Relaxed point defects in B2AsP (P3m1)

Each is one defect in a periodic cell, named by the atoms that it adds and removes. Nearby atoms may have rearranged, and its site needn't be the most stable one. Unless it was free, the lattice is the bulk crystal's, which may come from another functional.

One P vacancy (As18B36P17, charge -1, atomic moments summing to 1 μB), relaxed in r2SCAN+rVV10:
71
Lattice="9.8186 0 0 4.9093 8.5032 0 0 0 10.8608" pbc="T T T"
B 6.548 1.887 0.001
B 9.818 1.891 0.005
B 4.91 4.722 -0.001
B 8.184 4.722 0.003
B 11.456 4.721 0.003
B 6.549 7.551 0.002
B 9.819 7.557 0.004
B 13.094 7.556 0.009
As 3.282 1.893 2.087
As 6.556 1.887 2.094
As 9.841 1.887 2.118
As 4.915 4.73 2.092
As 8.185 4.723 2.094
As 11.456 4.723 2.096
As 6.557 7.572 2.115
As 9.82 7.558 2.098
As 13.099 7.558 2.101
B 1.669 0.958 2.733
B 4.918 0.949 2.82
B 8.197 0.947 2.833
B 3.281 3.783 2.819
B 6.55 3.779 2.825
B 9.822 3.78 2.835
B 4.922 6.619 2.834
B 8.186 6.612 2.836
B 11.46 6.615 2.83
P 4.88 0.935 4.78
P 8.203 0.944 4.796
P 3.254 3.76 4.778
P 6.549 3.779 4.791
P 9.811 3.769 4.8
P 4.92 6.624 4.8
P 8.169 6.61 4.802
P 11.455 6.613 4.799
B 6.541 1.878 5.424
B 3.379 1.95 5.446
B 4.898 4.72 5.42
B 8.197 4.732 5.417
B 11.448 4.714 5.427
B 9.807 7.555 5.43
B 13.093 7.558 5.432
B 9.633 2 5.506
B 6.547 7.327 5.509
As 3.265 1.885 7.487
As 6.546 1.885 7.511
As 9.809 1.898 7.505
As 4.907 4.723 7.509
As 8.187 4.725 7.513
As 11.455 4.722 7.519
As 6.548 7.544 7.505
As 9.817 7.557 7.521
As 13.096 7.559 7.523
B 1.631 0.941 8.237
B 4.907 0.947 8.247
B 3.274 3.775 8.248
B 6.548 3.78 8.248
B 8.184 0.947 8.263
B 9.822 3.782 8.264
B 4.912 6.612 8.261
B 8.185 6.613 8.263
B 11.459 6.615 8.255
P 1.64 0.946 10.212
P 4.914 0.946 10.215
P 8.188 0.946 10.228
P 3.278 3.78 10.215
P 6.551 3.78 10.219
P 9.822 3.78 10.227
P 4.914 6.614 10.226
P 8.187 6.613 10.226
P 11.46 6.615 10.224
B 3.283 1.893 10.847

One P vacancy (As18B36P17, charge -2, atomic moments summing to 0.5 μB), relaxed in r2SCAN+rVV10:
71
Lattice="9.8186 0 0 4.9093 8.5032 0 0 0 10.8608" pbc="T T T"
B 3.278 1.89 0.01
B 6.546 1.885 0
B 9.81 1.888 0.007
B 11.453 4.717 0.007
B 6.544 7.538 0.001
B 9.812 7.555 0.004
B 13.093 7.555 0.003
As 3.225 1.853 2.128
As 6.546 1.881 2.093
As 9.865 1.856 2.124
As 4.904 4.718 2.091
As 8.186 4.719 2.088
As 11.453 4.71 2.101
As 6.547 7.595 2.112
As 9.811 7.558 2.099
As 13.096 7.556 2.097
B 8.193 0.95 2.825
B 4.901 0.951 2.828
B 3.275 3.76 2.828
B 6.548 3.776 2.819
B 9.818 3.761 2.826
B 4.921 6.613 2.822
B 8.173 6.612 2.824
B 11.455 6.61 2.825
B 1.635 0.924 2.864
P 8.208 0.95 4.787
P 4.889 0.95 4.792
P 3.273 3.766 4.792
P 6.552 3.784 4.788
P 9.818 3.764 4.793
P 4.934 6.636 4.788
P 8.163 6.624 4.792
P 11.456 6.615 4.794
B 6.55 1.871 5.409
B 4.902 4.743 5.407
B 8.204 4.739 5.402
B 11.455 4.713 5.424
B 9.808 7.562 5.423
B 13.099 7.562 5.42
B 3.457 2.002 5.511
B 9.646 1.992 5.489
B 6.546 7.376 5.475
As 3.28 1.895 7.508
As 6.546 1.886 7.501
As 9.816 1.893 7.494
As 4.908 4.728 7.499
As 8.187 4.726 7.5
As 11.457 4.72 7.519
As 6.548 7.555 7.486
As 9.818 7.562 7.517
As 13.094 7.56 7.514
B 1.638 0.944 8.244
B 6.548 3.782 8.241
B 4.913 6.615 8.249
B 4.914 0.949 8.262
B 8.184 0.948 8.257
B 3.278 3.783 8.262
B 9.821 3.78 8.257
B 8.186 6.615 8.25
B 11.457 6.615 8.254
P 1.638 0.94 10.215
P 4.909 0.947 10.226
P 8.187 0.946 10.222
P 3.276 3.775 10.225
P 6.548 3.778 10.214
P 9.82 3.774 10.219
P 4.915 6.613 10.216
P 8.18 6.613 10.215
P 11.455 6.612 10.224
B 4.908 4.72 10.858
B 8.184 4.719 10.854

One P vacancy (As18B36P17, charge -4, atomic moments summing to 0.5 μB), relaxed in r2SCAN+rVV10:
71
Lattice="9.8186 0 0 4.9093 8.5032 0 0 0 10.8608" pbc="T T T"
B 3.28 1.898 0
B 6.546 1.884 0.002
B 9.807 1.89 0.016
B 11.453 4.718 0.004
B 6.545 7.533 0.007
B 9.807 7.555 0.002
B 13.098 7.555 0.012
As 3.225 1.859 2.113
As 6.554 1.88 2.095
As 9.871 1.857 2.132
As 4.907 4.725 2.093
As 8.191 4.719 2.092
As 11.45 4.712 2.103
As 6.549 7.595 2.118
As 9.807 7.556 2.102
As 13.102 7.555 2.108
B 1.647 0.931 2.845
B 8.201 0.948 2.839
B 4.899 0.953 2.827
B 3.274 3.764 2.826
B 6.548 3.779 2.821
B 9.824 3.76 2.843
B 4.923 6.617 2.841
B 8.172 6.615 2.842
B 11.454 6.613 2.832
P 4.869 0.95 4.792
P 8.217 0.966 4.809
P 9.82 3.739 4.812
P 3.259 3.754 4.791
P 6.555 3.788 4.788
P 4.954 6.626 4.815
P 8.138 6.628 4.815
P 11.455 6.618 4.798
B 6.545 1.856 5.388
B 4.887 4.742 5.39
B 8.223 4.748 5.388
B 11.448 4.706 5.411
B 9.798 7.556 5.412
B 13.103 7.562 5.413
B 3.426 1.984 5.494
B 9.607 2.013 5.518
B 6.547 7.314 5.514
As 3.271 1.89 7.495
As 6.56 1.885 7.488
As 9.816 1.898 7.477
As 4.915 4.74 7.486
As 8.19 4.732 7.484
As 11.453 4.716 7.512
As 6.55 7.551 7.47
As 9.815 7.559 7.509
As 13.1 7.562 7.514
B 4.914 0.952 8.247
B 6.552 3.786 8.23
B 11.458 6.616 8.25
B 1.644 0.944 8.265
B 8.196 0.947 8.262
B 3.279 3.785 8.252
B 9.823 3.782 8.26
B 4.914 6.626 8.255
B 8.187 6.618 8.252
P 1.641 0.942 10.212
P 4.907 0.948 10.213
P 8.188 0.943 10.224
P 3.276 3.78 10.211
P 6.552 3.781 10.207
P 9.824 3.778 10.217
P 4.914 6.617 10.218
P 8.182 6.615 10.213
P 11.454 6.614 10.218
B 4.913 4.722 10.857
B 8.19 4.721 10.854

One As vacancy (As17B36P18, charge -2, atomic moments summing to 0.5 μB), loosely relaxed in r2SCAN+rVV10:
71
Lattice="9.8186 0 0 4.9093 8.5032 0 0 0 10.8608" pbc="T T T"
As 3.208 1.894 2.082
As 6.607 1.894 2.078
As 4.908 4.718 2.077
As 8.199 4.695 2.085
As 11.438 4.678 2.082
As 6.527 7.586 2.086
As 9.816 7.555 2.079
As 13.122 7.601 2.081
B 4.907 0.951 2.807
B 3.275 3.777 2.816
B 6.547 3.78 2.813
B 4.91 6.606 2.812
B 8.17 6.608 2.801
B 11.463 6.61 2.806
B 1.643 0.913 2.871
B 8.209 0.95 2.868
B 9.806 3.842 2.879
P 1.624 0.941 4.775
P 4.907 0.944 4.773
P 8.195 0.948 4.788
P 3.27 3.776 4.782
P 6.545 3.776 4.781
P 9.813 3.772 4.777
P 4.907 6.61 4.78
P 8.175 6.61 4.772
P 11.457 6.612 4.776
B 3.266 1.886 5.419
B 6.542 1.888 5.423
B 4.905 4.719 5.423
B 8.173 4.716 5.424
B 11.452 4.717 5.424
B 6.537 7.552 5.422
B 9.812 7.554 5.418
B 13.091 7.554 5.426
B 9.818 1.887 5.457
As 3.272 1.883 7.512
As 6.549 1.882 7.514
As 9.822 1.891 7.536
As 4.91 4.722 7.518
As 8.186 4.72 7.515
As 11.451 4.723 7.517
As 6.546 7.561 7.513
As 9.819 7.556 7.517
As 13.09 7.562 7.518
B 8.18 6.611 8.249
B 1.652 0.937 8.264
B 4.911 0.947 8.255
B 8.176 0.941 8.267
B 3.273 3.777 8.252
B 6.55 3.777 8.252
B 9.821 3.795 8.271
B 4.913 6.617 8.253
B 11.46 6.613 8.256
P 1.587 0.971 10.238
P 4.911 0.951 10.229
P 8.238 0.975 10.24
P 9.821 3.718 10.244
P 3.27 3.775 10.22
P 6.556 3.775 10.221
P 4.913 6.621 10.22
P 8.18 6.609 10.22
P 11.463 6.609 10.227
B 9.819 1.884 10.794
B 4.911 4.721 10.848
B 9.818 7.554 10.849
B 3.254 1.885 10.856
B 6.562 1.881 10.855
B 8.194 4.708 10.856
B 11.445 4.708 10.857
B 6.54 7.571 10.855
B 13.096 7.571 10.855

One B vacancy (As18B35P18, charge -3), relaxed in r2SCAN+rVV10:
71
Lattice="9.8186 0 0 4.9093 8.5032 0 0 0 10.8608" pbc="T T T"
B 3.293 1.897 0.011
B 6.549 1.884 0.012
B 9.806 1.891 0.018
B 4.908 4.723 0.01
B 8.186 4.723 0.012
B 11.456 4.714 0.005
B 6.543 7.541 0.016
B 9.812 7.56 0.003
B 13.091 7.556 0.006
As 3.181 1.827 2.105
As 9.941 1.798 2.118
As 6.556 1.882 2.103
As 4.904 4.735 2.1
As 8.192 4.731 2.102
As 11.452 4.696 2.1
As 9.799 7.565 2.099
As 13.093 7.557 2.102
As 6.531 7.714 2.115
B 4.903 0.97 2.801
B 8.205 0.964 2.804
B 9.808 3.73 2.797
B 3.29 3.75 2.801
B 6.548 3.783 2.813
B 4.938 6.623 2.803
B 8.137 6.631 2.797
B 11.445 6.603 2.805
P 1.635 0.951 4.759
P 4.899 0.955 4.773
P 8.194 0.951 4.776
P 3.277 3.765 4.773
P 6.548 3.782 4.783
P 9.819 3.761 4.772
P 4.922 6.623 4.775
P 8.166 6.626 4.771
P 11.452 6.611 4.777
B 3.248 1.875 5.437
B 6.543 1.885 5.417
B 9.837 1.874 5.443
B 4.905 4.725 5.418
B 8.186 4.728 5.416
B 11.454 4.715 5.415
B 6.541 7.585 5.439
B 9.81 7.56 5.414
B 13.09 7.556 5.416
As 3.276 1.888 7.519
As 6.547 1.886 7.516
As 9.815 1.889 7.522
As 4.906 4.725 7.515
As 8.185 4.726 7.516
As 11.454 4.717 7.513
As 6.544 7.556 7.519
As 9.814 7.559 7.514
As 13.092 7.557 7.515
B 1.638 0.946 8.262
B 4.915 0.946 8.264
B 8.181 0.944 8.267
B 3.276 3.782 8.263
B 6.547 3.78 8.259
B 9.818 3.781 8.267
B 4.908 6.613 8.265
B 8.183 6.613 8.266
B 11.454 6.612 8.252
P 1.64 0.944 10.218
P 4.911 0.955 10.23
P 8.19 0.951 10.234
P 3.283 3.771 10.23
P 6.551 3.78 10.233
P 9.817 3.769 10.235
P 4.919 6.614 10.233
P 8.174 6.615 10.233
P 11.455 6.611 10.225

One B vacancy (As18B35P18, charge -2, atomic moments summing to 0.6 μB), relaxed in r2SCAN+rVV10:
71
Lattice="9.8186 0 0 4.9093 8.5032 0 0 0 10.8608" pbc="T T T"
B 6.547 1.887 0.006
B 9.809 1.901 0.009
B 4.909 4.72 0.004
B 8.184 4.721 0.005
B 11.454 4.722 0.003
B 6.553 7.535 0.007
B 9.817 7.556 0.002
B 13.098 7.559 0.004
As 3.188 1.849 2.076
As 6.552 1.886 2.093
As 9.951 1.861 2.1
As 4.907 4.728 2.092
As 8.185 4.725 2.092
As 11.448 4.723 2.096
As 9.812 7.55 2.095
As 13.11 7.565 2.096
As 6.579 7.684 2.098
B 4.873 0.941 2.819
B 8.226 0.957 2.818
B 3.258 3.752 2.816
B 6.543 3.778 2.817
B 9.803 3.76 2.806
B 4.944 6.633 2.813
B 8.155 6.609 2.804
B 11.463 6.619 2.818
P 1.628 0.945 4.772
P 4.892 0.946 4.787
P 8.195 0.948 4.787
P 3.267 3.764 4.785
P 6.543 3.777 4.785
P 9.814 3.765 4.779
P 4.921 6.622 4.783
P 8.166 6.618 4.778
P 11.454 6.613 4.786
B 3.246 1.875 5.443
B 6.541 1.881 5.419
B 9.835 1.879 5.448
B 4.901 4.722 5.419
B 8.179 4.723 5.42
B 11.447 4.716 5.419
B 6.543 7.58 5.443
B 9.809 7.553 5.419
B 13.091 7.556 5.422
As 3.273 1.887 7.524
As 6.544 1.882 7.518
As 9.813 1.891 7.526
As 4.904 4.724 7.516
As 8.183 4.724 7.516
As 11.452 4.72 7.515
As 6.544 7.552 7.522
As 9.816 7.556 7.516
As 13.092 7.558 7.518
B 1.635 0.943 8.258
B 4.911 0.942 8.263
B 8.18 0.944 8.267
B 3.272 3.78 8.261
B 6.545 3.778 8.252
B 9.818 3.783 8.262
B 4.908 6.611 8.264
B 8.185 6.611 8.26
B 11.456 6.613 8.252
P 1.633 0.938 10.212
P 4.911 0.947 10.228
P 8.189 0.953 10.233
P 3.277 3.777 10.227
P 6.55 3.78 10.223
P 9.818 3.776 10.226
P 4.921 6.612 10.23
P 8.18 6.611 10.224
P 11.46 6.616 10.224
B 3.279 1.892 10.857

One interstitial P atom (As18B36P19, charge +1), loosely relaxed in r2SCAN+rVV10:
73
Lattice="9.8186 0 0 4.9093 8.5032 0 0 0 10.8608" pbc="T T T"
As 9.794 1.939 2.044
As 6.542 7.503 2.032
As 6.578 1.913 2.065
As 3.316 1.951 2.093
As 4.926 4.721 2.066
As 8.193 4.739 2.078
As 11.466 4.747 2.079
As 9.832 7.578 2.088
As 13.104 7.567 2.088
B 1.531 0.869 2.792
B 4.965 0.966 2.842
B 8.195 0.962 2.817
B 3.286 3.821 2.827
B 6.565 3.793 2.819
B 9.837 3.806 2.82
B 4.909 6.595 2.816
B 8.198 6.63 2.815
B 11.467 6.632 2.824
P 2.866 0.733 4.31
P 0.869 0.635 4.644
P 5.149 0.992 4.822
P 8.161 0.966 4.791
P 3.323 3.813 4.78
P 6.583 3.806 4.786
P 9.83 3.811 4.784
P 4.88 6.518 4.788
P 8.198 6.639 4.779
P 11.475 6.606 4.79
B 3.574 2.019 5.443
B 4.915 4.7 5.426
B 11.478 4.711 5.431
B 8.199 4.756 5.423
B 6.465 7.407 5.44
B 13.094 7.546 5.428
B 9.871 7.579 5.442
B 6.654 1.942 5.457
B 9.695 1.98 5.482
As 3.297 1.89 7.492
As 6.572 1.903 7.531
As 9.813 1.906 7.532
As 4.917 4.721 7.513
As 8.193 4.735 7.509
As 11.469 4.725 7.516
As 6.539 7.553 7.512
As 9.839 7.565 7.522
As 13.096 7.558 7.515
B 1.646 0.951 8.203
B 4.927 0.955 8.248
B 3.285 3.776 8.243
B 6.561 3.794 8.249
B 9.829 3.799 8.248
B 4.908 6.613 8.246
B 8.196 6.625 8.234
B 8.195 0.943 8.257
B 11.469 6.615 8.255
P 1.643 0.943 10.193
P 8.192 0.948 10.213
P 4.928 0.951 10.218
P 3.282 3.785 10.216
P 6.562 3.791 10.21
P 9.829 3.797 10.208
P 4.911 6.611 10.206
P 8.197 6.621 10.202
P 11.469 6.622 10.219
B 3.273 1.882 10.827
B 6.56 1.901 10.844
B 9.824 1.904 10.823
B 4.92 4.722 10.843
B 8.192 4.734 10.848
B 6.549 7.545 10.819
B 11.464 4.732 10.851
B 9.829 7.566 10.855
B 13.101 7.564 10.857

One interstitial P atom (As18B36P19, charge +3), loosely relaxed in r2SCAN+rVV10:
73
Lattice="9.8186 0 0 4.9093 8.5032 0 0 0 10.8608" pbc="T T T"
B 11.454 4.723 0
B 9.82 7.556 0.001
As 9.82 2.025 2.006
As 6.662 7.487 2.007
As 12.985 7.492 2.007
As 3.312 1.91 2.066
As 6.503 1.902 2.07
As 4.904 4.682 2.065
As 8.175 4.719 2.08
As 11.456 4.724 2.089
As 9.823 7.555 2.089
B 8.161 0.95 2.849
B 6.552 3.782 2.848
B 4.909 6.6 2.841
B 1.647 0.947 2.851
B 4.907 0.929 2.853
B 3.262 3.783 2.851
B 9.82 3.835 2.873
B 8.231 6.589 2.868
B 11.416 6.59 2.869
P 9.817 0.009 3.411
P 4.908 0.944 4.816
P 3.273 3.779 4.813
P 6.547 3.782 4.81
P 9.821 3.796 4.824
P 8.2 6.606 4.82
P 11.444 6.607 4.821
P 1.69 0.977 4.874
P 8.13 0.977 4.877
P 4.911 6.553 4.869
B 8.176 4.72 5.449
B 11.459 4.721 5.449
B 3.315 1.912 5.464
B 6.498 1.91 5.462
B 9.817 1.918 5.456
B 4.903 4.673 5.461
B 6.569 7.544 5.456
B 13.067 7.543 5.454
B 9.817 7.559 5.451
As 3.282 1.895 7.542
As 6.536 1.891 7.541
As 9.818 1.896 7.54
As 4.907 4.709 7.539
As 8.179 4.722 7.528
As 11.457 4.724 7.529
As 6.552 7.553 7.543
As 9.819 7.558 7.53
As 13.087 7.553 7.54
B 1.641 0.947 8.245
B 8.181 0.946 8.244
B 9.82 3.79 8.246
B 4.912 6.607 8.245
B 4.911 0.939 8.262
B 3.268 3.783 8.264
B 6.55 3.78 8.26
B 8.192 6.609 8.252
B 11.45 6.611 8.251
P 1.648 0.949 10.208
P 4.911 0.939 10.222
P 8.177 0.951 10.207
P 3.269 3.783 10.223
P 6.551 3.781 10.22
P 9.822 3.796 10.207
P 4.913 6.603 10.207
P 8.2 6.606 10.212
P 11.448 6.608 10.213
B 3.277 1.889 10.847
B 6.54 1.89 10.849
B 9.819 1.891 10.798
B 4.909 4.718 10.846
B 6.549 7.554 10.802
B 13.093 7.557 10.8
B 8.182 4.721 10.854

One interstitial P atom (As18B36P19, charge -1), loosely relaxed in r2SCAN+rVV10:
73
Lattice="9.8186 0 0 4.9093 8.5032 0 0 0 10.8608" pbc="T T T"
B 6.541 1.89 0.005
B 9.808 1.892 0.011
B 4.894 4.723 0.007
B 8.166 4.721 0.032
B 11.438 4.717 0.016
B 9.797 7.564 0.022
B 13.068 7.552 0.046
As 3.398 1.982 1.913
As 6.589 1.897 2.094
As 9.854 1.903 2.106
As 8.17 4.739 2.122
As 11.444 4.733 2.107
As 4.915 4.759 2.095
As 6.54 7.588 2.057
As 9.798 7.576 2.119
As 13.08 7.566 2.145
B 1.8 1.05 2.569
B 4.941 0.974 2.819
B 3.286 3.811 2.805
B 6.538 3.785 2.838
B 9.811 3.784 2.849
B 11.431 6.622 2.85
B 8.219 0.956 2.873
B 4.914 6.64 2.87
B 8.148 6.639 2.851
P 2.531 0.818 4.279
P 8.08 0.934 4.832
P 4.972 0.986 4.8
P 9.78 3.735 4.817
P 3.26 3.779 4.776
P 6.522 3.768 4.807
P 4.806 6.47 4.84
P 11.375 6.586 4.814
P 8.084 6.655 4.82
P 0.684 0.399 4.893
B 6.53 1.887 5.441
B 3.421 1.994 5.412
B 4.841 4.651 5.431
B 8.151 4.725 5.434
B 11.41 4.682 5.433
B 9.757 7.574 5.438
B 12.999 7.503 5.46
B 9.6 1.904 5.576
B 6.351 7.276 5.628
As 3.228 1.863 7.478
As 6.518 1.878 7.522
As 4.866 4.694 7.516
As 8.149 4.71 7.53
As 11.416 4.707 7.524
As 9.781 7.544 7.525
As 13.048 7.539 7.546
As 9.751 1.895 7.593
As 6.496 7.48 7.615
B 1.593 0.917 8.231
B 4.882 0.934 8.231
B 3.235 3.761 8.234
B 8.136 0.926 8.297
B 6.512 3.768 8.266
B 9.783 3.783 8.297
B 4.846 6.574 8.303
B 8.166 6.587 8.298
B 11.416 6.6 8.277
P 1.639 0.949 10.205
P 4.92 0.945 10.185
P 3.264 3.797 10.186
P 6.534 3.782 10.233
P 4.878 6.606 10.248
P 8.175 6.603 10.249
P 11.432 6.611 10.248
P 8.17 0.937 10.252
P 9.8 3.785 10.251
B 3.315 1.918 10.749
B 6.526 7.542 10.846

One interstitial P atom (As18B36P19, charge -3), relaxed in r2SCAN+rVV10:
73
Lattice="9.8186 0 0 4.9093 8.5032 0 0 0 10.8608" pbc="T T T"
B 9.806 1.889 0.039
B 8.164 4.719 0.017
B 11.448 4.721 0.01
As 3.302 1.889 2.012
As 6.51 1.878 2.021
As 4.899 4.727 2.07
As 8.18 4.69 2.103
As 11.443 4.689 2.092
As 6.541 7.516 2.061
As 9.798 7.543 2.093
As 13.06 7.529 2.056
As 9.809 1.827 2.174
B 1.716 0.904 2.753
B 4.902 0.933 2.817
B 8.083 0.902 2.772
B 3.273 3.765 2.807
B 6.535 3.758 2.806
B 4.891 6.617 2.817
B 8.176 6.583 2.836
B 11.432 6.584 2.817
B 9.82 3.739 2.859
P 2.361 0.59 4.498
P 7.831 0.753 4.663
P 4.917 0.939 4.764
P 6.548 3.746 4.777
P 3.25 3.766 4.776
P 9.85 3.814 4.824
P 8.203 6.55 4.792
P 4.886 6.602 4.775
P 11.415 6.565 4.773
P 9.902 0.663 5.043
B 3.294 1.92 5.426
B 6.498 1.874 5.413
B 4.887 4.696 5.369
B 8.184 4.679 5.407
B 11.423 4.744 5.404
B 6.574 7.464 5.428
B 9.811 7.534 5.397
B 12.983 7.458 5.398
B 10.284 2.271 5.737
As 3.218 1.888 7.475
As 6.529 1.887 7.485
As 4.89 4.723 7.466
As 8.17 4.726 7.504
As 11.433 4.737 7.494
As 6.524 7.58 7.489
As 9.802 7.554 7.49
As 13.069 7.588 7.471
As 9.835 1.998 7.601
B 4.886 0.951 8.216
B 8.172 0.974 8.232
B 3.255 3.786 8.217
B 6.528 3.786 8.224
B 4.886 6.621 8.202
B 8.16 6.622 8.245
B 11.449 6.628 8.245
B 1.609 0.956 8.28
B 9.811 3.852 8.337
P 1.633 0.938 10.231
P 4.904 0.942 10.17
P 8.17 0.949 10.2
P 3.263 3.782 10.182
P 6.534 3.783 10.186
P 4.894 6.615 10.176
P 8.175 6.605 10.208
P 11.442 6.612 10.204
P 9.809 3.797 10.266
B 3.284 1.894 10.811
B 6.522 1.894 10.813
B 4.895 4.721 10.83
B 6.531 7.536 10.843
B 13.075 7.548 10.834
B 9.806 7.557 10.855

One interstitial P atom (As18B36P19, charge +2, atomic moments summing to 0.6 μB), loosely relaxed in r2SCAN+rVV10:
73
Lattice="9.8186 0 0 4.9093 8.5032 0 0 0 10.8608" pbc="T T T"
B 11.457 4.727 -0.001
B 9.823 7.556 0.002
As 9.815 2.032 2.004
As 6.661 7.478 2.008
As 13.009 7.502 2.014
As 3.306 1.905 2.077
As 6.498 1.905 2.076
As 4.903 4.672 2.072
As 8.181 4.723 2.084
As 11.462 4.734 2.086
As 9.83 7.554 2.089
B 1.623 0.933 2.824
B 8.184 0.963 2.849
B 3.262 3.778 2.848
B 6.551 3.781 2.845
B 4.93 6.616 2.849
B 4.904 0.932 2.852
B 9.828 3.84 2.858
B 8.239 6.59 2.854
B 11.43 6.598 2.855
P 9.811 0.016 3.451
P 4.904 0.945 4.817
P 3.272 3.773 4.812
P 6.543 3.776 4.81
P 9.82 3.794 4.814
P 8.197 6.606 4.812
P 11.447 6.609 4.812
P 1.678 0.969 4.866
P 8.119 0.984 4.869
P 4.91 6.538 4.863
B 8.174 4.718 5.443
B 11.457 4.72 5.443
B 9.818 7.557 5.444
B 3.305 1.904 5.46
B 6.493 1.902 5.471
B 9.808 1.917 5.457
B 4.898 4.674 5.468
B 6.565 7.533 5.456
B 13.066 7.542 5.453
As 3.277 1.892 7.539
As 6.531 1.891 7.544
As 9.815 1.899 7.54
As 4.907 4.707 7.541
As 8.18 4.723 7.524
As 11.456 4.725 7.525
As 6.552 7.551 7.538
As 9.819 7.556 7.525
As 13.087 7.554 7.537
B 1.637 0.945 8.248
B 8.179 0.948 8.248
B 9.82 3.795 8.25
B 4.911 6.607 8.247
B 4.907 0.938 8.266
B 3.268 3.781 8.266
B 6.55 3.78 8.264
B 8.193 6.609 8.251
B 11.452 6.612 8.252
P 1.647 0.948 10.212
P 4.91 0.94 10.225
P 8.178 0.955 10.21
P 3.271 3.781 10.224
P 6.551 3.782 10.222
P 9.822 3.8 10.206
P 4.917 6.603 10.209
P 8.199 6.607 10.211
P 11.453 6.612 10.214
B 9.819 1.903 10.8
B 6.557 7.548 10.805
B 13.098 7.559 10.808
B 3.277 1.889 10.855
B 6.538 1.892 10.855
B 4.91 4.713 10.852
B 8.182 4.723 10.857

One interstitial As atom (As19B36P18, charge +1), loosely relaxed in r2SCAN+rVV10:
73
Lattice="9.8186 0 0 4.9093 8.5032 0 0 0 10.8608" pbc="T T T"
B 9.834 7.57 -0.001
As 9.775 1.946 2.029
As 6.544 7.5 2.015
As 3.298 1.936 2.062
As 6.563 1.915 2.065
As 4.92 4.723 2.072
As 8.194 4.734 2.07
As 11.469 4.743 2.083
As 9.835 7.576 2.095
As 13.1 7.573 2.091
B 1.556 0.897 2.711
B 4.947 0.97 2.842
B 8.179 0.967 2.825
B 3.285 3.801 2.825
B 6.564 3.795 2.817
B 9.837 3.806 2.817
B 4.911 6.603 2.812
B 8.2 6.62 2.812
B 11.47 6.628 2.826
As 2.812 0.597 4.411
P 0.665 0.592 4.497
P 5.143 1.003 4.832
P 8.12 0.978 4.801
P 3.321 3.802 4.786
P 6.577 3.81 4.785
P 9.836 3.797 4.78
P 4.888 6.548 4.78
P 8.228 6.58 4.78
P 11.484 6.597 4.791
B 4.918 4.719 5.426
B 8.206 4.725 5.429
B 11.481 4.704 5.432
B 6.508 7.423 5.446
B 9.886 7.563 5.444
B 13.086 7.551 5.434
B 3.574 2.028 5.515
B 6.63 1.959 5.471
B 9.683 1.974 5.475
As 3.317 1.908 7.534
As 6.58 1.91 7.539
As 9.829 1.905 7.522
As 4.926 4.734 7.512
As 8.2 4.733 7.511
As 11.476 4.729 7.517
As 6.557 7.569 7.512
As 9.847 7.568 7.525
As 13.099 7.565 7.518
B 1.661 0.962 8.211
B 9.837 3.799 8.243
B 4.919 6.625 8.24
B 8.206 6.626 8.232
B 8.207 0.95 8.256
B 4.944 0.956 8.26
B 3.296 3.797 8.256
B 6.565 3.801 8.252
B 11.475 6.619 8.259
P 1.65 0.949 10.194
P 4.936 0.953 10.221
P 8.196 0.952 10.213
P 3.29 3.796 10.217
P 6.562 3.796 10.211
P 9.837 3.8 10.204
P 4.918 6.617 10.203
P 8.205 6.622 10.2
P 11.474 6.624 10.224
B 3.285 1.895 10.822
B 6.562 1.907 10.845
B 9.825 1.908 10.813
B 4.923 4.73 10.848
B 8.196 4.734 10.842
B 6.557 7.545 10.808
B 11.47 4.734 10.856
B 13.106 7.568 10.859

One interstitial As atom (As19B36P18, charge +3), loosely relaxed in r2SCAN+rVV10:
73
Lattice="9.8186 0 0 4.9093 8.5032 0 0 0 10.8608" pbc="T T T"
As 3.266 2.024 1.996
As 6.445 7.498 1.998
As 9.928 7.491 1.998
As 6.591 1.914 2.058
As 9.759 1.912 2.063
As 4.905 4.728 2.081
As 8.171 4.666 2.056
As 11.446 4.722 2.078
As 13.092 7.557 2.084
B 8.176 0.934 2.845
B 1.57 0.986 2.816
B 4.958 0.975 2.816
B 6.53 3.781 2.84
B 9.821 3.784 2.84
B 8.187 6.544 2.809
B 3.272 3.833 2.857
B 4.874 6.596 2.852
B 11.497 6.593 2.853
As 3.265 0.005 3.561
P 8.176 0.946 4.809
P 3.273 3.803 4.811
P 6.541 3.78 4.803
P 9.817 3.783 4.804
P 4.894 6.608 4.807
P 11.474 6.607 4.808
P 1.536 1.009 4.887
P 5 1.003 4.885
P 8.183 6.499 4.88
B 4.91 4.724 5.442
B 11.446 4.723 5.444
B 13.089 7.561 5.444
B 3.266 1.936 5.463
B 6.605 1.927 5.475
B 9.743 1.923 5.475
B 8.171 4.647 5.472
B 6.509 7.539 5.459
B 9.851 7.536 5.462
As 3.269 1.9 7.541
As 6.553 1.898 7.548
As 9.801 1.896 7.548
As 4.907 4.727 7.522
As 8.178 4.708 7.545
As 11.449 4.725 7.523
As 6.539 7.555 7.541
As 9.821 7.556 7.543
As 13.088 7.559 7.524
B 1.631 0.95 8.24
B 4.911 0.951 8.243
B 3.271 3.795 8.243
B 4.9 6.613 8.245
B 8.182 6.609 8.243
B 11.462 6.611 8.248
B 8.179 0.938 8.262
B 6.535 3.786 8.262
B 9.822 3.784 8.261
P 8.18 0.941 10.219
P 1.625 0.954 10.203
P 4.916 0.953 10.206
P 3.272 3.799 10.203
P 6.537 3.785 10.217
P 9.82 3.783 10.217
P 4.898 6.611 10.207
P 8.182 6.605 10.205
P 11.469 6.608 10.208
B 3.267 1.896 10.791
B 6.547 1.892 10.84
B 9.807 1.893 10.843
B 8.177 4.717 10.839
B 6.542 7.559 10.793
B 9.819 7.555 10.795
B 4.905 4.726 10.855
B 11.45 4.723 10.851
B 13.089 7.558 10.856
